Relaxed surfaces of AuIrNi26BGe30AsPt4 (Pm)

Miller indices refer to the conventional cell with roughly a = 10.7 Å, b = 7.0 Å, c = 11.8 Å, beta = 89.7°. A slab's termination, or an adsorbate's site, needn't be the most stable one. Unless it was free, the lattice is the bulk crystal's, which may come from another functional.

A (011) slab (2 As, 2 Au, 2 B, 60 Ge, 2 Ir, 52 Ni and 8 Pt atoms), relaxed in r2SCAN with the first 64 atoms held:
128
Lattice="10.7264 0 0 0.0489 13.7244 0 0 0 25.4508" pbc="T T F"
Ge 8.918 10.527 5.936
As 4.316 0.38 6.03
Ge 8.804 3.916 5.955
Ge 3.565 3.81 6.136
Ge 4.333 7.198 6.076
Ge 9.703 7.208 6.075
Ge 3.591 10.634 6.116
B 9.487 0.319 6.56
Au 0.03 2.363 6.754
Ir 8.07 1.731 6.918
Ni 8.015 8.572 6.949
Pt 10.608 12.219 6.858
Ni 2.712 1.758 6.987
Ni 5.255 5.185 7.003
Ni 10.616 5.206 6.959
Ni 2.665 8.595 6.991
Ni 5.252 12.075 6.954
Pt 7.942 12.668 6.974
Ni 5.206 2.437 7.191
Ni 2.71 5.862 7.194
Ni 8.057 5.861 7.201
Ni 5.206 9.226 7.161
Ni 10.599 9.251 7.159
Ni 2.779 12.704 7.187
Ge 6.92 10.586 7.841
Ge 6.192 0.431 7.92
Ge 6.955 3.86 7.914
Ge 0.964 7.238 7.896
Ge 6.314 7.227 7.882
Ge 1.599 10.657 7.872
Ge 1.076 0.403 7.996
Ge 1.608 3.904 7.966
Ge 4.237 5.565 9.035
Ge 9.621 5.557 9.013
Ge 9.063 8.897 8.957
Ge 3.716 8.978 9
Ge 4.279 12.444 9.035
Ge 3.666 2.204 9.054
Ge 8.951 2.189 9.102
Ge 9.684 12.529 9.133
Ni 2.648 0.205 9.849
Ni 7.912 0.189 9.84
Ni 5.331 3.601 9.817
Ni 2.612 6.994 9.805
Ni 7.947 6.967 9.79
Ni 10.681 3.608 9.862
Ni 5.288 10.427 9.851
Ni 5.246 7.531 10.122
Ni 10.663 7.55 10.133
Pt 10.668 10.415 10.079
Ni 2.716 11.001 10.111
Pt 7.964 11.005 10.145
Ni 5.239 0.754 10.172
Ni 10.666 0.77 10.181
Ni 2.666 4.172 10.218
Ni 8 4.171 10.173
Ge 1.771 8.919 10.94
Ge 6.907 8.887 10.921
Ge 1.135 12.51 10.929
Ge 1.592 2.19 11.018
Ge 6.912 2.176 11.01
Ge 0.976 5.574 11.002
Ge 6.314 5.556 10.977
Ge 6.287 12.529 11.038
Ge 8.966 0.551 11.947
Ge 9.014 7.204 11.917
Ge 3.63 0.496 12.02
Ge 4.289 3.883 11.975
Ge 9.628 3.902 12.002
Ge 3.706 7.266 11.977
B 9.412 10.682 11.959
As 4.258 10.759 11.991
Pt 10.669 8.935 12.683
Ni 5.309 1.89 12.837
Ni 10.658 1.937 12.843
Ni 2.624 5.315 12.829
Ni 7.961 5.294 12.847
Ni 5.298 8.773 12.838
Ir 8.092 12.117 12.808
Ni 2.691 12.205 12.874
Ni 8.015 2.445 13.136
Ni 2.683 2.511 13.099
Ni 5.253 5.812 13.115
Ni 10.623 5.866 13.12
Ni 2.765 9.256 13.119
Pt 7.986 9.3 13.116
Au 10.752 12.728 13.195
Ni 5.257 12.75 13.151
Ge 6.901 0.456 13.943
Ge 0.999 3.899 13.915
Ge 6.359 3.856 13.923
Ge 6.85 7.237 13.928
Ge 1.58 7.298 13.904
Ge 1.635 0.626 14.017
Ge 6.333 10.813 14.049
Ge 1.196 10.67 14.064
Ge 4.267 2.241 15.052
Ge 9.632 2.232 15.083
Ge 8.985 5.566 15.064
Ge 3.641 5.674 15.052
Ge 4.297 9.103 15.099
Ge 3.689 12.569 15.116
Ge 9.71 9.245 15.159
Ge 8.98 12.543 15.239
Ni 2.55 3.644 15.726
Ni 0.014 0.237 15.81
Ni 5.368 0.243 15.78
Ni 7.874 3.604 15.759
Ni 5.336 7.061 15.802
Ni 5.316 4.284 15.932
Pt 0.024 7.065 15.9
Ni 2.624 10.537 15.889
Ni 7.882 10.549 15.889
Ni 7.909 0.89 15.978
Ni 10.736 4.27 15.972
Ni 2.624 7.737 15.954
Ni 0.055 11.214 16.022
Ni 2.603 0.893 16.058
Pt 7.925 7.748 16.073
Ni 5.334 11.181 16.054
Ge 0.913 2.293 16.869
Ge 6.227 2.269 16.871
Ge 6.964 5.602 16.929
Ge 1.711 12.606 16.896
Ge 1.76 5.623 16.95
Ge 1.002 9.184 17.007
Ge 6.177 9.186 17.023
Ge 6.977 12.608 16.974

A (011) slab (2 As, 2 Au, 2 B, 60 Ge, 2 Ir, 52 Ni and 8 Pt atoms), relaxed in r2SCAN with the first 64 atoms held:
128
Lattice="10.7264 0 0 0.0489 13.7244 0 0 0 25.4508" pbc="T T F"
Ge 6.172 9.123 5.94
Ge 6.968 5.547 6.024
Ge 1.759 5.568 6.005
Ge 1.008 9.123 5.958
Ge 6.982 12.54 5.984
Ge 0.91 2.236 6.072
Ge 6.233 2.206 6.074
Ge 1.716 12.536 6.05
Ni 2.611 0.832 6.863
Pt 7.923 7.688 6.888
Ni 5.33 11.12 6.906
Ni 0.051 11.155 6.918
Ni 7.919 0.826 6.958
Ni 5.314 4.225 7.005
Ni 10.73 4.212 6.976
Ni 2.626 7.678 7.007
Ni 0.015 0.177 7.127
Pt 10.745 7.003 7.06
Ni 2.62 10.476 7.095
Ni 7.879 10.49 7.066
Ni 5.372 0.18 7.168
Ni 7.877 3.543 7.185
Ni 2.551 3.582 7.215
Ni 5.332 6.997 7.159
Ge 8.987 12.481 7.73
Ge 9.712 9.188 7.797
Ge 3.686 12.513 7.844
Ge 4.272 2.18 7.889
Ge 9.636 2.171 7.87
Ge 8.978 5.501 7.909
Ge 3.638 5.608 7.91
Ge 4.303 9.041 7.874
Ge 1.659 0.581 8.902
Ge 1.159 10.647 8.9
Ge 6.328 10.768 8.912
Ge 6.924 0.408 8.995
Ge 0.991 3.833 9.025
Ge 6.348 3.806 9.016
Ge 1.581 7.238 9.048
Ge 6.85 7.172 9.03
Ni 8 2.41 9.79
Ni 2.666 2.45 9.811
Ni 5.267 5.755 9.832
Ni 10.652 5.798 9.806
Ni 2.716 9.203 9.788
Pt 7.964 9.234 9.801
Au 0.051 12.741 9.759
Ni 5.288 12.723 9.769
Ni 5.331 1.823 10.115
Ni 10.681 1.865 10.132
Ni 2.615 5.226 10.143
Ni 2.687 12.151 10.107
Ni 7.939 5.21 10.153
Ni 5.288 8.697 10.164
Ir 8.097 12.054 10.163
Pt 10.668 8.89 10.285
Ge 3.634 0.453 10.936
Ge 8.951 0.513 11.004
Ge 4.295 3.813 10.976
Ge 9.641 3.838 10.961
Ge 9.022 7.14 11.038
Ge 3.681 7.2 10.979
B 9.397 10.624 11.006
As 4.25 10.704 10.959
Ge 1.575 2.12 11.945
Ge 0.984 5.518 11.949
Ge 6.312 12.493 11.923
Ge 6.918 2.128 11.962
Ge 6.324 5.495 11.975
Ge 6.895 8.826 12.024
Ge 1.768 8.874 12.01
Ge 1.128 12.457 12.023
Ni 5.264 0.689 12.823
Ni 2.629 4.087 12.78
Ni 7.989 4.107 12.818
Ni 5.267 7.448 12.844
Ni 10.686 7.472 12.827
Pt 10.673 10.376 12.809
Pt 7.942 10.921 12.816
Ni 10.666 0.7 12.868
Ni 2.701 10.943 12.867
Ni 2.607 0.167 13.069
Ni 7.911 0.172 13.113
Ni 5.343 3.546 13.123
Ni 10.716 3.56 13.057
Ni 2.592 6.944 13.117
Ni 7.936 6.917 13.136
Ni 5.313 10.413 13.07
Ge 9.024 2.146 13.832
Ge 9.661 12.457 13.828
Ge 3.671 2.142 13.904
Ge 4.22 5.504 13.909
Ge 9.623 5.503 13.936
Ge 3.743 8.93 13.934
Ge 4.263 12.409 13.912
Ge 9.086 8.838 13.983
Ge 1.086 0.34 14.994
Ge 1.602 3.843 15.007
Ge 6.961 3.792 15.042
Ge 6.201 0.37 15.05
Ge 0.97 7.179 15.059
Ge 6.32 7.163 15.068
Ge 6.922 10.525 15.118
Ge 1.602 10.593 15.08
Ni 8.061 5.799 15.744
Ni 5.21 2.378 15.761
Ni 2.714 5.803 15.759
Ni 5.212 9.162 15.791
Ni 10.601 9.192 15.794
Ni 2.786 12.638 15.781
Ni 5.258 5.123 15.936
Ni 2.678 8.533 15.943
Ni 2.722 1.7 15.982
Ir 8.092 1.669 16.01
Ni 10.615 5.151 15.997
Ni 8.021 8.51 15.987
Ni 5.253 12.012 15.991
Pt 7.953 12.605 15.983
Pt 10.616 12.144 16.094
Au 0.043 2.305 16.235
B 9.505 0.257 16.382
Ge 3.575 3.754 16.82
Ge 3.598 10.566 16.834
As 4.325 0.316 16.929
Ge 4.34 7.136 16.872
Ge 9.701 7.149 16.875
Ge 8.807 3.855 16.996
Ge 8.919 10.46 17.019

A (011) slab with H2O added as an adsorbate (2 As, 2 Au, 2 B, 60 Ge, 2 H, 2 Ir, 52 Ni, 1 O and 8 Pt atoms), relaxed in r2SCAN with the first 64 atoms held:
131
Lattice="10.7264 0 0 0.0489 13.7244 0 0 0 25.4508" pbc="T T F"
Ge 6.172 9.123 5.94
Ge 6.968 5.547 6.024
Ge 1.759 5.568 6.005
Ge 1.008 9.123 5.958
Ge 6.982 12.54 5.984
Ge 0.91 2.236 6.072
Ge 6.233 2.206 6.074
Ge 1.716 12.536 6.05
Ni 2.611 0.832 6.863
Pt 7.923 7.688 6.888
Ni 5.33 11.12 6.906
Ni 0.051 11.155 6.918
Ni 7.919 0.826 6.958
Ni 5.314 4.225 7.005
Ni 10.73 4.212 6.976
Ni 2.626 7.678 7.007
Ni 0.015 0.177 7.127
Pt 10.745 7.003 7.06
Ni 2.62 10.476 7.095
Ni 7.879 10.49 7.066
Ni 5.372 0.18 7.168
Ni 7.877 3.543 7.185
Ni 2.551 3.582 7.215
Ni 5.332 6.997 7.159
Ge 8.987 12.481 7.73
Ge 9.712 9.188 7.797
Ge 3.686 12.513 7.844
Ge 4.272 2.18 7.889
Ge 9.636 2.171 7.87
Ge 8.978 5.501 7.909
Ge 3.638 5.608 7.91
Ge 4.303 9.041 7.874
Ge 1.659 0.581 8.902
Ge 1.159 10.647 8.9
Ge 6.328 10.768 8.912
Ge 6.924 0.408 8.995
Ge 0.991 3.833 9.025
Ge 6.348 3.806 9.016
Ge 1.581 7.238 9.048
Ge 6.85 7.172 9.03
Ni 8 2.41 9.79
Ni 2.666 2.45 9.811
Ni 5.267 5.755 9.832
Ni 10.652 5.798 9.806
Ni 2.716 9.203 9.788
Pt 7.964 9.234 9.801
Au 0.051 12.741 9.759
Ni 5.288 12.723 9.769
Ni 5.331 1.823 10.115
Ni 10.681 1.865 10.132
Ni 2.615 5.226 10.143
Ni 2.687 12.151 10.107
Ni 7.939 5.21 10.153
Ni 5.288 8.697 10.164
Ir 8.097 12.054 10.163
Pt 10.668 8.89 10.285
Ge 3.634 0.453 10.936
Ge 8.951 0.513 11.004
Ge 4.295 3.813 10.976
Ge 9.641 3.838 10.961
Ge 9.022 7.14 11.038
Ge 3.681 7.2 10.979
B 9.397 10.624 11.006
As 4.25 10.704 10.959
Ge 1.571 2.119 11.946
Ge 0.98 5.516 11.946
Ge 6.311 12.489 11.92
Ge 6.918 2.128 11.956
Ge 6.328 5.489 11.972
Ge 6.896 8.827 12.022
Ge 1.763 8.874 12.01
Ge 1.127 12.46 12.027
Ni 5.262 0.689 12.813
Ni 2.637 4.094 12.756
Ni 7.99 4.103 12.821
Ni 5.271 7.446 12.842
Ni 10.686 7.474 12.829
Pt 10.671 10.384 12.815
Pt 7.942 10.923 12.818
Ni 10.667 0.7 12.864
Ni 2.703 10.941 12.858
Ni 2.6 0.166 13.085
Ni 7.902 0.172 13.108
Ni 5.352 3.542 13.121
Ni 10.712 3.557 13.059
Ni 2.596 6.942 13.109
Ni 7.932 6.916 13.136
Ni 5.314 10.407 13.069
Ge 9.021 2.136 13.837
Ge 9.648 12.473 13.844
Ge 3.673 2.145 13.894
Ge 4.222 5.5 13.911
Ge 9.619 5.504 13.931
Ge 3.747 8.925 13.938
Ge 4.259 12.406 13.911
Ge 9.085 8.837 13.985
Ge 1.047 0.307 15.024
Ge 6.217 0.357 15.035
Ge 1.651 3.883 14.969
Ge 6.962 3.783 15.051
Ge 0.978 7.176 15.062
Ge 6.32 7.155 15.067
Ge 6.932 10.517 15.124
Ge 1.631 10.563 15.071
Ni 8.059 5.787 15.747
Ni 5.213 2.359 15.754
Ni 2.73 5.813 15.776
Ni 5.219 9.157 15.791
Ni 10.604 9.183 15.79
Ni 2.785 12.63 15.789
Ni 5.258 5.117 15.938
Ni 2.722 1.69 15.962
Ir 8.081 1.661 16.005
Ni 10.619 5.149 15.98
Ni 2.693 8.523 15.952
Ni 8.02 8.502 15.988
Ni 5.26 12.007 15.979
Pt 7.975 12.601 15.977
Au 0.038 2.364 16.069
Pt 10.638 12.062 16.068
B 9.466 0.213 16.69
Ge 3.578 3.742 16.832
As 4.324 0.311 16.92
Ge 4.362 7.134 16.893
Ge 9.707 7.141 16.865
Ge 3.609 10.56 16.85
Ge 8.808 3.835 16.996
Ge 8.921 10.449 17.03
O 9.832 0.287 18.271
H 10.732 13.565 18.43
H 9.907 1.221 18.537

A (011) slab with H2O added as an adsorbate (2 As, 2 Au, 2 B, 60 Ge, 2 H, 2 Ir, 52 Ni, 1 O and 8 Pt atoms), relaxed in r2SCAN with the first 64 atoms held:
131
Lattice="10.7264 0 0 0.0489 13.7244 0 0 0 25.4508" pbc="T T F"
Ge 8.918 10.527 5.936
As 4.316 0.38 6.03
Ge 8.804 3.916 5.955
Ge 3.565 3.81 6.136
Ge 4.333 7.198 6.076
Ge 9.703 7.208 6.075
Ge 3.591 10.634 6.116
B 9.487 0.319 6.56
Au 0.03 2.363 6.754
Ir 8.07 1.731 6.918
Ni 8.015 8.572 6.949
Pt 10.608 12.219 6.858
Ni 2.712 1.758 6.987
Ni 5.255 5.185 7.003
Ni 10.616 5.206 6.959
Ni 2.665 8.595 6.991
Ni 5.252 12.075 6.954
Pt 7.942 12.668 6.974
Ni 5.206 2.437 7.191
Ni 2.71 5.862 7.194
Ni 8.057 5.861 7.201
Ni 5.206 9.226 7.161
Ni 10.599 9.251 7.159
Ni 2.779 12.704 7.187
Ge 6.92 10.586 7.841
Ge 6.192 0.431 7.92
Ge 6.955 3.86 7.914
Ge 0.964 7.238 7.896
Ge 6.314 7.227 7.882
Ge 1.599 10.657 7.872
Ge 1.076 0.403 7.996
Ge 1.608 3.904 7.966
Ge 4.237 5.565 9.035
Ge 9.621 5.557 9.013
Ge 9.063 8.897 8.957
Ge 3.716 8.978 9
Ge 4.279 12.444 9.035
Ge 3.666 2.204 9.054
Ge 8.951 2.189 9.102
Ge 9.684 12.529 9.133
Ni 2.648 0.205 9.849
Ni 7.912 0.189 9.84
Ni 5.331 3.601 9.817
Ni 2.612 6.994 9.805
Ni 7.947 6.967 9.79
Ni 10.681 3.608 9.862
Ni 5.288 10.427 9.851
Ni 5.246 7.531 10.122
Ni 10.663 7.55 10.133
Pt 10.668 10.415 10.079
Ni 2.716 11.001 10.111
Pt 7.964 11.005 10.145
Ni 5.239 0.754 10.172
Ni 10.666 0.77 10.181
Ni 2.666 4.172 10.218
Ni 8 4.171 10.173
Ge 1.771 8.919 10.94
Ge 6.907 8.887 10.921
Ge 1.135 12.51 10.929
Ge 1.592 2.19 11.018
Ge 6.912 2.176 11.01
Ge 0.976 5.574 11.002
Ge 6.314 5.556 10.977
Ge 6.287 12.529 11.038
Ge 8.979 0.556 11.942
Ge 9.009 7.198 11.916
B 9.411 10.678 11.945
Ge 3.62 0.502 12.028
Ge 4.292 3.886 11.971
Ge 9.632 3.901 12
Ge 3.704 7.27 11.978
As 4.254 10.767 11.999
Pt 10.663 8.93 12.674
Ni 5.304 1.888 12.836
Ni 2.626 5.314 12.826
Ni 7.956 5.289 12.845
Ni 5.296 8.775 12.835
Ir 8.112 12.12 12.797
Ni 10.677 1.933 12.851
Ni 2.698 12.217 12.908
Ni 2.685 2.522 13.09
Ni 8.021 2.451 13.123
Ni 5.247 5.816 13.109
Ni 10.619 5.869 13.116
Ni 2.762 9.263 13.124
Pt 7.981 9.301 13.111
Au 0.06 12.786 13.219
Ni 5.259 12.758 13.15
Ge 6.919 0.463 13.926
Ge 0.995 3.903 13.903
Ge 6.353 3.855 13.923
Ge 6.846 7.237 13.929
Ge 1.576 7.299 13.898
Ge 1.166 10.679 14.036
Ge 1.673 0.67 14.124
Ge 6.342 10.824 14.05
Ge 3.64 5.673 15.047
Ge 4.253 2.228 15.051
Ge 9.618 2.237 15.057
Ge 8.966 5.572 15.055
Ge 4.302 9.107 15.099
Ge 9.69 9.222 15.145
Ge 3.685 12.574 15.142
Ge 8.96 12.546 15.221
Ni 5.4 0.227 15.73
Ni 2.534 3.645 15.71
Ni 10.718 0.242 15.85
Ni 7.871 3.608 15.752
Ni 5.328 7.061 15.802
Ni 5.306 4.277 15.932
Ni 10.719 4.285 15.949
Pt 10.743 7.057 15.887
Ni 2.619 7.741 15.942
Ni 2.602 10.526 15.852
Ni 7.883 10.546 15.897
Ni 7.921 0.886 15.975
Ni 10.725 11.187 15.987
Pt 7.911 7.739 16.082
Ni 5.34 11.186 16.056
Ni 2.6 0.889 16.217
Ge 0.829 2.318 16.871
Ge 6.245 2.269 16.868
Ge 1.756 5.62 16.939
Ge 6.951 5.59 16.934
Ge 1.636 12.524 16.88
Ge 0.985 9.17 16.999
Ge 6.175 9.19 17.03
Ge 6.985 12.612 16.987
O 3.38 1.056 18.243
H 4.057 1.754 18.205
H 3.883 0.248 18.417

A (011) slab with H2O added as an adsorbate (2 As, 2 Au, 2 B, 60 Ge, 2 H, 2 Ir, 52 Ni, 1 O and 8 Pt atoms), relaxed in r2SCAN with the first 64 atoms held:
131
Lattice="10.7264 0 0 0.0489 13.7244 0 0 0 25.4508" pbc="T T F"
Ge 8.918 10.527 5.936
As 4.316 0.38 6.03
Ge 8.804 3.916 5.955
Ge 3.565 3.81 6.136
Ge 4.333 7.198 6.076
Ge 9.703 7.208 6.075
Ge 3.591 10.634 6.116
B 9.487 0.319 6.56
Au 0.03 2.363 6.754
Ir 8.07 1.731 6.918
Ni 8.015 8.572 6.949
Pt 10.608 12.219 6.858
Ni 2.712 1.758 6.987
Ni 5.255 5.185 7.003
Ni 10.616 5.206 6.959
Ni 2.665 8.595 6.991
Ni 5.252 12.075 6.954
Pt 7.942 12.668 6.974
Ni 5.206 2.437 7.191
Ni 2.71 5.862 7.194
Ni 8.057 5.861 7.201
Ni 5.206 9.226 7.161
Ni 10.599 9.251 7.159
Ni 2.779 12.704 7.187
Ge 6.92 10.586 7.841
Ge 6.192 0.431 7.92
Ge 6.955 3.86 7.914
Ge 0.964 7.238 7.896
Ge 6.314 7.227 7.882
Ge 1.599 10.657 7.872
Ge 1.076 0.403 7.996
Ge 1.608 3.904 7.966
Ge 4.237 5.565 9.035
Ge 9.621 5.557 9.013
Ge 9.063 8.897 8.957
Ge 3.716 8.978 9
Ge 4.279 12.444 9.035
Ge 3.666 2.204 9.054
Ge 8.951 2.189 9.102
Ge 9.684 12.529 9.133
Ni 2.648 0.205 9.849
Ni 7.912 0.189 9.84
Ni 5.331 3.601 9.817
Ni 2.612 6.994 9.805
Ni 7.947 6.967 9.79
Ni 10.681 3.608 9.862
Ni 5.288 10.427 9.851
Ni 5.246 7.531 10.122
Ni 10.663 7.55 10.133
Pt 10.668 10.415 10.079
Ni 2.716 11.001 10.111
Pt 7.964 11.005 10.145
Ni 5.239 0.754 10.172
Ni 10.666 0.77 10.181
Ni 2.666 4.172 10.218
Ni 8 4.171 10.173
Ge 1.771 8.919 10.94
Ge 6.907 8.887 10.921
Ge 1.135 12.51 10.929
Ge 1.592 2.19 11.018
Ge 6.912 2.176 11.01
Ge 0.976 5.574 11.002
Ge 6.314 5.556 10.977
Ge 6.287 12.529 11.038
Ge 8.968 0.555 11.944
Ge 9.01 7.194 11.919
Ge 3.621 0.493 12.017
Ge 4.284 3.883 11.97
Ge 9.622 3.907 12.001
Ge 3.707 7.261 11.979
B 9.417 10.684 11.955
As 4.252 10.764 11.986
Pt 10.669 8.93 12.686
Ni 5.303 1.877 12.825
Ni 10.661 1.941 12.838
Ni 2.621 5.315 12.825
Ni 5.293 8.78 12.815
Ir 8.095 12.118 12.806
Ni 7.954 5.29 12.891
Ni 2.689 12.203 12.876
Ni 8.018 2.445 13.138
Ni 2.681 2.512 13.097
Ni 5.248 5.808 13.136
Ni 10.633 5.871 13.11
Ni 2.766 9.254 13.118
Pt 7.989 9.304 13.114
Ni 5.252 12.754 13.149
Au 10.756 12.728 13.195
Ge 6.901 0.455 13.939
Ge 6.324 3.826 13.907
Ge 1.008 3.902 13.933
Ge 1.577 7.3 13.924
Ge 6.838 7.257 13.909
Ge 1.63 0.634 14.026
Ge 6.332 10.815 14.044
Ge 1.199 10.67 14.068
Ge 9.054 5.557 15.042
Ge 3.631 5.676 15.047
Ge 4.261 2.231 15.051
Ge 9.654 2.235 15.074
Ge 4.295 9.112 15.09
Ge 3.684 12.576 15.119
Ge 9.727 9.242 15.156
Ge 8.981 12.545 15.232
Ni 7.877 3.603 15.717
Ni 0.013 0.238 15.814
Ni 5.375 0.239 15.774
Ni 2.559 3.643 15.753
Ni 5.321 7.089 15.816
Ni 5.29 4.244 15.947
Ni 2.624 10.543 15.897
Ni 7.892 10.549 15.875
Ni 7.917 0.901 15.965
Ni 0.029 4.265 16.005
Pt 0.026 7.069 15.957
Ni 2.628 7.739 15.968
Ni 0.056 11.216 16.024
Ni 5.338 11.191 16.047
Ni 2.596 0.896 16.068
Pt 7.924 7.77 16.071
Ge 6.957 5.597 16.717
Ge 0.913 2.292 16.905
Ge 6.234 2.255 16.879
Ge 1.709 12.61 16.902
Ge 1.789 5.622 16.986
Ge 1.007 9.191 17.025
Ge 6.176 9.212 17.025
Ge 6.987 12.61 16.977
H 8.789 6.074 18.516
H 8.557 4.559 18.577
O 8.097 5.408 18.665

A (011) slab with NH3 added as an adsorbate (2 As, 2 Au, 2 B, 60 Ge, 3 H, 2 Ir, 1 N, 52 Ni and 8 Pt atoms), relaxed in r2SCAN with the first 64 atoms held:
132
Lattice="10.7264 0 0 0.0489 13.7244 0 0 0 25.4508" pbc="T T F"
Ge 6.172 9.123 5.94
Ge 6.968 5.547 6.024
Ge 1.759 5.568 6.005
Ge 1.008 9.123 5.958
Ge 6.982 12.54 5.984
Ge 0.91 2.236 6.072
Ge 6.233 2.206 6.074
Ge 1.716 12.536 6.05
Ni 2.611 0.832 6.863
Pt 7.923 7.688 6.888
Ni 5.33 11.12 6.906
Ni 0.051 11.155 6.918
Ni 7.919 0.826 6.958
Ni 5.314 4.225 7.005
Ni 10.73 4.212 6.976
Ni 2.626 7.678 7.007
Ni 0.015 0.177 7.127
Pt 10.745 7.003 7.06
Ni 2.62 10.476 7.095
Ni 7.879 10.49 7.066
Ni 5.372 0.18 7.168
Ni 7.877 3.543 7.185
Ni 2.551 3.582 7.215
Ni 5.332 6.997 7.159
Ge 8.987 12.481 7.73
Ge 9.712 9.188 7.797
Ge 3.686 12.513 7.844
Ge 4.272 2.18 7.889
Ge 9.636 2.171 7.87
Ge 8.978 5.501 7.909
Ge 3.638 5.608 7.91
Ge 4.303 9.041 7.874
Ge 1.659 0.581 8.902
Ge 1.159 10.647 8.9
Ge 6.328 10.768 8.912
Ge 6.924 0.408 8.995
Ge 0.991 3.833 9.025
Ge 6.348 3.806 9.016
Ge 1.581 7.238 9.048
Ge 6.85 7.172 9.03
Ni 8 2.41 9.79
Ni 2.666 2.45 9.811
Ni 5.267 5.755 9.832
Ni 10.652 5.798 9.806
Ni 2.716 9.203 9.788
Pt 7.964 9.234 9.801
Au 0.051 12.741 9.759
Ni 5.288 12.723 9.769
Ni 5.331 1.823 10.115
Ni 10.681 1.865 10.132
Ni 2.615 5.226 10.143
Ni 2.687 12.151 10.107
Ni 7.939 5.21 10.153
Ni 5.288 8.697 10.164
Ir 8.097 12.054 10.163
Pt 10.668 8.89 10.285
Ge 3.634 0.453 10.936
Ge 8.951 0.513 11.004
Ge 4.295 3.813 10.976
Ge 9.641 3.838 10.961
Ge 9.022 7.14 11.038
Ge 3.681 7.2 10.979
B 9.397 10.624 11.006
As 4.25 10.704 10.959
Ge 1.572 2.121 11.945
Ge 0.98 5.516 11.947
Ge 6.312 12.49 11.92
Ge 6.918 2.128 11.956
Ge 6.327 5.489 11.972
Ge 6.897 8.829 12.022
Ge 1.763 8.872 12.009
Ge 1.129 12.46 12.026
Ni 5.26 0.69 12.812
Ni 2.635 4.095 12.761
Ni 7.99 4.105 12.817
Ni 5.272 7.445 12.841
Ni 10.686 7.473 12.829
Pt 10.671 10.385 12.811
Pt 7.942 10.923 12.823
Ni 10.669 0.7 12.861
Ni 2.705 10.939 12.854
Ni 2.6 0.168 13.086
Ni 7.902 0.173 13.108
Ni 5.352 3.542 13.121
Ni 10.713 3.558 13.06
Ni 2.596 6.942 13.111
Ni 7.932 6.917 13.134
Ni 5.315 10.409 13.069
Ge 9.022 2.137 13.831
Ge 9.648 12.474 13.846
Ge 3.671 2.147 13.894
Ge 4.222 5.5 13.91
Ge 9.618 5.504 13.93
Ge 3.751 8.923 13.938
Ge 4.26 12.406 13.907
Ge 9.087 8.838 13.985
Ge 1.042 0.303 15.024
Ge 6.217 0.356 15.032
Ge 6.961 3.789 15.046
Ge 1.64 3.873 14.977
Ge 0.977 7.172 15.063
Ge 6.322 7.16 15.067
Ge 6.941 10.529 15.133
Ge 1.638 10.554 15.063
Ni 8.058 5.792 15.745
Ni 5.213 2.358 15.751
Ni 2.729 5.808 15.772
Ni 5.224 9.163 15.791
Ni 10.605 9.178 15.793
Ni 2.789 12.628 15.783
Ni 5.258 5.119 15.937
Ni 2.696 8.52 15.949
Ni 2.718 1.688 15.96
Ir 8.067 1.674 15.994
Ni 10.613 5.142 15.981
Ni 8.023 8.509 15.993
Ni 5.264 12.011 15.977
Pt 7.992 12.619 15.975
Au 0.027 2.343 16.086
Pt 10.652 12.049 16.051
B 9.48 0.244 16.724
Ge 3.578 3.74 16.828
Ge 3.611 10.561 16.848
As 4.321 0.311 16.917
Ge 4.362 7.133 16.891
Ge 9.707 7.138 16.867
Ge 8.799 3.839 16.996
Ge 8.932 10.458 17.032
N 9.815 0.268 18.304
H 0.096 0.307 18.46
H 9.387 1.082 18.745
H 9.505 13.145 18.745
